Relaxed structures from a DFT study of the (111) twin boundary in monoclinic HfO2

They can include metastable forms and reference structures, such as a clean host or a free molecule. Learned potentials proposed many of the starting structures, and made any amorphous part.

The boundary's supercell (132 Hf and 264 O atoms), relaxed in r2SCAN:
396
Lattice="11.4836 6.7397 0 -10.3562 6.7397 0 0.2605 3.8348 31.2499" pbc="T T T"
O -6.986 7.974 0.233
O 0.295 7.974 0.233
O 7.575 7.974 0.233
O -4.144 7.277 0.478
O 3.135 7.277 0.478
O 10.416 7.277 0.478
O 1.141 2.906 0.713
O -1.935 9.646 0.713
O 5.345 9.646 0.713
O -2.26 3.942 0.889
O 5.02 3.942 0.889
O 1.943 10.682 0.889
Hf -0.752 2.491 1.341
Hf -4.159 2.985 1.253
Hf 3.121 2.985 1.253
Hf -3.828 9.231 1.341
Hf 3.452 9.231 1.341
Hf 0.045 9.725 1.253
Hf -6.006 6.548 1.482
Hf 1.274 6.548 1.482
Hf 8.554 6.548 1.482
Hf -2.606 6.044 1.568
Hf 4.674 6.044 1.568
Hf 1.598 12.784 1.568
O -4.512 5.092 1.927
O 2.767 5.092 1.927
O -0.309 11.832 1.927
O -7.903 6.124 2.098
O -0.623 6.123 2.098
O 6.657 6.124 2.098
O -5.705 8.504 2.361
O 1.575 8.504 2.361
O 8.855 8.504 2.361
O 0.248 1.056 2.582
O -2.829 7.795 2.582
O 4.452 7.795 2.582
O -0.313 3.516 3.059
O -3.389 10.256 3.059
O 3.891 10.256 3.059
O 2.535 2.835 3.3
O -0.541 9.575 3.3
O 6.739 9.575 3.3
O -2.544 5.152 3.516
O 4.736 5.151 3.516
O 1.659 11.891 3.516
O -5.947 6.257 3.717
O 1.333 6.257 3.717
O 8.613 6.257 3.716
Hf -0.568 5.292 4.057
Hf 6.712 5.292 4.057
Hf 3.636 12.031 4.057
Hf -4.455 4.807 4.165
Hf 2.825 4.807 4.165
Hf -0.251 11.547 4.164
Hf 0.68 2.096 4.303
Hf -2.397 8.836 4.303
Hf 4.883 8.836 4.303
Hf -6.302 8.341 4.398
Hf 0.978 8.341 4.397
Hf 8.258 8.341 4.398
O -8.154 7.392 4.738
O -0.874 7.392 4.738
O 6.406 7.392 4.737
O -1.231 1.585 4.877
O -4.308 8.325 4.877
O 2.972 8.325 4.877
O 0.961 4.086 5.156
O -2.115 10.826 5.156
O 5.164 10.826 5.156
O -3.587 3.322 5.487
O 3.693 3.322 5.488
O 0.617 10.061 5.488
O -3.941 5.846 5.823
O 3.339 5.846 5.823
O 0.263 12.586 5.823
O -1.177 5.222 6.07
O 6.103 5.222 6.07
O 3.027 11.962 6.07
O 0.83 1.851 6.508
O -6.257 7.448 6.534
O 1.023 7.449 6.534
O 8.303 7.448 6.533
O -2.246 8.591 6.508
O 5.034 8.591 6.508
Hf -4.256 7.615 6.873
Hf 3.024 7.616 6.872
Hf 10.304 7.616 6.872
O -1.475 2.916 7.146
Hf -2.941 4.414 7.073
Hf 4.339 4.414 7.073
Hf -8.176 7.065 7.067
Hf -0.895 7.065 7.068
Hf 6.384 7.065 7.067
O -4.551 9.656 7.146
O 2.729 9.656 7.146
Hf 1.263 11.154 7.072
Hf 0.415 3.913 7.204
Hf -2.662 10.652 7.204
Hf 4.619 10.652 7.204
O -4.959 4.502 8.003
O 2.32 4.501 8.003
O -2.766 6.556 7.981
O 4.514 6.556 7.98
O -0.756 11.241 8.003
O 1.438 13.296 7.98
O -0.44 5.375 8.372
O 6.841 5.375 8.372
O 3.764 12.115 8.371
O 0.251 2.969 9.048
O -7.968 7.996 8.994
O -0.688 7.997 8.994
O 6.593 7.997 8.994
O -2.824 9.709 9.048
O 4.455 9.709 9.048
O -2.806 3.764 9.119
O 4.473 3.764 9.119
O 1.397 10.504 9.118
O -4.731 7.314 9.227
O 2.55 7.313 9.229
O 9.829 7.312 9.23
Hf -9.992 7.902 9.815
Hf -2.712 7.902 9.816
Hf 4.569 7.902 9.815
Hf -6.241 8.562 9.949
Hf 1.04 8.562 9.949
Hf 8.32 8.562 9.95
Hf -4.41 4.975 10.006
Hf 2.869 4.976 10.006
Hf -0.207 11.716 10.005
Hf -0.931 4.417 10.119
Hf -4.007 11.156 10.119
Hf 3.273 11.157 10.119
O -2.468 5.88 10.546
O 4.812 5.88 10.546
O 1.735 12.62 10.546
O 0.942 4.989 10.678
O -2.134 11.728 10.678
O 5.146 11.729 10.678
O -1.319 2.501 10.987
O -4.395 9.24 10.986
O 2.884 9.241 10.987
O 3.044 3.244 11.115
O -0.033 9.984 11.114
O 7.247 9.983 11.115
O -6.683 7.538 11.616
O 0.598 7.538 11.616
O 7.877 7.538 11.616
O -9.485 8.165 11.834
O -2.205 8.165 11.834
O 5.074 8.165 11.834
O -4.435 5.889 12.052
O 2.845 5.888 12.053
O -0.231 12.628 12.053
O -1.002 4.779 12.305
O -4.078 11.519 12.304
O 3.202 11.519 12.305
Hf 0.893 5.768 12.631
Hf -2.183 12.508 12.632
Hf 5.096 12.508 12.632
Hf -2.542 6.215 12.725
Hf 4.738 6.216 12.725
Hf 1.662 12.955 12.725
Hf -7.662 8.949 12.878
Hf -0.382 8.949 12.877
Hf 6.898 8.948 12.878
Hf -0.703 2.667 12.974
Hf -3.779 9.407 12.974
Hf 3.5 9.407 12.974
O 1.203 3.647 13.321
O -1.873 10.386 13.321
O 5.407 10.386 13.321
O -5.764 9.349 13.501
O 1.516 9.35 13.501
O 8.796 9.349 13.501
O -7.946 6.986 13.728
O -0.667 6.986 13.728
O 6.613 6.985 13.729
O -3.504 7.665 13.981
O 3.776 7.665 13.981
O 0.7 14.404 13.981
O -2.997 5.19 14.44
O 4.283 5.191 14.439
O 1.207 11.93 14.44
O -5.817 5.9 14.687
O 1.463 5.9 14.687
O -1.613 12.64 14.687
O -0.761 3.536 14.937
O -3.837 10.275 14.937
O 3.443 10.275 14.937
O -7.715 9.229 15.115
O -0.436 9.229 15.115
O 6.844 9.229 15.115
Hf -5.814 10.19 15.477
Hf 1.465 10.19 15.477
Hf 8.745 10.19 15.477
Hf 1.139 3.946 15.551
Hf -1.937 10.686 15.551
Hf 5.343 10.686 15.551
Hf -3.955 6.629 15.699
Hf 3.325 6.629 15.699
Hf 0.249 13.368 15.699
Hf -7.357 7.124 15.773
Hf -0.078 7.124 15.773
Hf 7.202 7.124 15.773
O -5.456 8.085 16.135
O 1.823 8.085 16.135
O 9.103 8.085 16.135
O -2.055 7.039 16.313
O 5.225 7.039 16.313
O 2.149 13.779 16.313
O 3.001 4.674 16.563
O -0.075 11.414 16.563
O 7.205 11.414 16.563
O 0.181 5.384 16.81
O -2.895 12.124 16.81
O 4.385 12.124 16.81
O 0.688 2.91 17.268
O -2.388 9.649 17.269
O 4.892 9.649 17.268
O -5.225 10.329 17.521
O 2.055 10.328 17.521
O 9.334 10.328 17.521
O -7.408 7.965 17.749
O -0.128 7.965 17.749
O 7.152 7.965 17.749
O -4.019 6.928 17.929
O 3.261 6.928 17.929
O 0.185 13.668 17.929
Hf -2.112 7.907 18.276
Hf 5.167 7.907 18.276
Hf 2.091 14.647 18.276
Hf -5.51 8.366 18.372
Hf 1.77 8.365 18.372
Hf 9.05 8.365 18.372
Hf -0.274 4.359 18.525
Hf -3.35 11.098 18.525
Hf 3.93 11.099 18.525
Hf -3.708 4.806 18.618
Hf 3.571 4.806 18.618
Hf 0.495 11.546 18.619
O -1.814 5.795 18.945
O 5.466 5.795 18.945
O 2.39 12.535 18.945
O 1.619 4.686 19.197
O -1.457 11.426 19.197
O 5.823 11.425 19.198
O -3.686 9.149 19.416
O 3.593 9.149 19.416
O 10.873 9.149 19.416
O -6.489 9.776 19.634
O 0.79 9.776 19.634
O 8.071 9.776 19.634
O -5.86 7.331 20.135
O 1.421 7.331 20.136
O -1.656 14.07 20.135
O -1.496 8.073 20.263
O 5.783 8.074 20.264
O 2.707 14.813 20.263
O -3.758 5.585 20.572
O 3.522 5.586 20.572
O 0.446 12.325 20.572
O -0.347 4.694 20.703
O -3.424 11.434 20.704
O 3.856 11.434 20.704
Hf -1.885 6.158 21.131
Hf 5.395 6.158 21.131
Hf 2.319 12.897 21.13
Hf 1.595 5.598 21.245
Hf -1.482 12.338 21.244
Hf 5.798 12.339 21.244
Hf -6.932 8.753 21.3
Hf 0.348 8.752 21.3
Hf 7.629 8.752 21.301
Hf -3.181 9.412 21.435
Hf 4.1 9.412 21.434
Hf 11.38 9.412 21.434
O -8.441 10.003 22.02
O -1.162 10.001 22.021
O 6.119 10 22.022
O -0.009 6.81 22.132
O -3.085 13.55 22.131
O 4.194 13.55 22.131
O -3.067 7.605 22.202
O 4.212 7.605 22.202
O 1.137 14.345 22.202
O -5.205 9.317 22.256
O 2.076 9.317 22.256
O 9.356 9.318 22.256
O -2.376 5.199 22.879
O -5.453 11.939 22.878
O 1.828 11.939 22.878
O 2.144 6.073 23.247
O -0.932 12.813 23.246
O 6.347 12.812 23.246
O -0.05 4.018 23.27
O -3.126 10.758 23.27
O 4.154 10.758 23.269
Hf -3.231 6.662 24.046
Hf 4.049 6.662 24.046
Hf 0.973 13.402 24.046
O -1.341 7.658 24.104
O 5.939 7.658 24.104
O 2.863 14.398 24.104
Hf 0.125 6.16 24.177
Hf -4.997 10.249 24.182
Hf 2.283 10.249 24.182
Hf 9.564 10.249 24.183
Hf -2.951 12.9 24.177
Hf 4.329 12.9 24.177
Hf -8.916 9.699 24.378
Hf -1.636 9.698 24.377
Hf 5.644 9.699 24.377
O -3.647 8.723 24.742
O 3.634 8.723 24.742
O -6.915 9.866 24.716
O 0.365 9.865 24.716
O 7.645 9.866 24.716
O 0.558 15.463 24.742
O -1.639 5.352 25.18
O -4.715 12.092 25.18
O 2.565 12.092 25.18
O 1.125 4.728 25.427
O -1.951 11.468 25.427
O 5.328 11.468 25.427
O 0.771 7.253 25.762
O -2.305 13.992 25.762
O 4.975 13.992 25.763
O -3.776 6.488 26.093
O 3.503 6.488 26.094
O 0.427 13.228 26.094
O -1.584 8.989 26.373
O 5.696 8.989 26.373
O 2.619 15.729 26.373
O -5.018 9.922 26.513
O 2.262 9.922 26.512
O 9.542 9.922 26.512
Hf -3.495 8.478 26.947
Hf 3.785 8.478 26.947
Hf -6.87 8.973 26.852
Hf 0.41 8.973 26.852
Hf 7.69 8.973 26.852
Hf 0.708 15.218 26.947
Hf 1.639 5.767 27.086
Hf -1.437 12.507 27.085
Hf 5.843 12.507 27.085
Hf -2.248 5.283 27.193
Hf -5.324 12.022 27.193
Hf 1.956 12.022 27.193
O -7.225 11.058 27.534
O 0.055 11.057 27.533
O 7.335 11.057 27.533
O -0.271 5.423 27.734
O -3.348 12.163 27.734
O 3.932 12.162 27.734
O -5.351 7.739 27.95
O 1.929 7.739 27.95
O -1.147 14.479 27.95
O -2.503 7.058 28.191
O 4.777 7.058 28.191
O 1.701 13.798 28.191
O -3.064 9.519 28.668
O 4.217 9.519 28.668
O 1.14 16.258 28.668
O -7.467 8.81 28.889
O -0.187 8.81 28.889
O 7.093 8.81 28.889
O -5.269 11.19 29.152
O 2.011 11.191 29.152
O 9.291 11.19 29.152
O 1.697 5.482 29.323
O -1.379 12.222 29.323
O 5.9 12.222 29.323
Hf -0.21 4.53 29.681
Hf -3.286 11.27 29.682
Hf 3.993 11.27 29.681
Hf -7.166 10.767 29.768
Hf 0.114 10.767 29.768
Hf 7.394 10.766 29.768
Hf -2.064 8.083 29.909
Hf 5.216 8.083 29.909
Hf 2.14 14.823 29.908
Hf 1.343 7.59 29.997
Hf -1.733 14.329 29.997
Hf 5.546 14.329 29.997
O -0.555 6.632 30.361
O -3.632 13.372 30.361
O 3.648 13.372 30.361
O -3.957 7.668 30.537
O 3.323 7.668 30.537
O 0.247 14.408 30.537
O -9.028 10.037 30.772
O -1.748 10.037 30.772
O 5.532 10.037 30.772
O -6.187 9.34 31.017
O 1.093 9.34 31.017
O 8.374 9.34 31.017
